Relaxed surfaces of Cd2SClOH (R-3m)

Miller indices refer to the conventional cell with roughly a = 3.7 Å, c = 50.2 Å. A slab's termination, or an adsorbate's site, needn't be the most stable one. Unless it was free, the lattice is the bulk crystal's, which may come from another functional.

A (0001) slab (4 Cd, 2 Cl, 2 H, 2 O and 2 S atoms), relaxed in r2SCAN+rVV10:
12
Lattice="3.7207 0 0 -1.8603 3.2222 0 0 0 28.0352" pbc="T T F"
Cl 0 0 7.133
Cd 0 2.148 8.644
S 1.86 1.074 10.244
Cd 0 0 11.842
O 0 2.148 12.863
H 0 2.148 13.831
H 1.86 1.074 14.204
O 1.86 1.074 15.172
Cd 0 0 16.193
S 0 2.148 17.791
Cd 1.86 1.074 19.391
Cl 0 0 20.902

A (0001) slab (8 Cd, 4 Cl, 4 H, 4 O and 4 S atoms), relaxed in r2SCAN+rVV10 with the first 14 atoms held:
24
Lattice="3.7207 0 0 -1.8603 3.2222 0 0 0 44.5762" pbc="T T F"
H 0 2.148 13.82
H 1.86 1.074 14.216
O 1.86 1.074 15.178
Cd 0 0 16.194
S 0 2.148 17.774
Cd 1.86 1.074 19.358
Cl 0 0 20.845
Cl 0 2.148 23.731
Cd 1.86 1.074 25.218
S 0 0 26.802
Cd 0 2.148 28.382
O 1.86 1.074 29.399
H 1.86 1.074 30.361
H 0 0 30.757
Cl 0 0 7.121
Cd 0 2.148 8.632
S 1.86 1.074 10.233
Cd 0 0 11.831
O 0 2.148 12.852
O 0 0 31.724
Cd 0 2.148 32.745
S 1.86 1.074 34.343
Cd 0 0 35.944
Cl 0 2.148 37.455
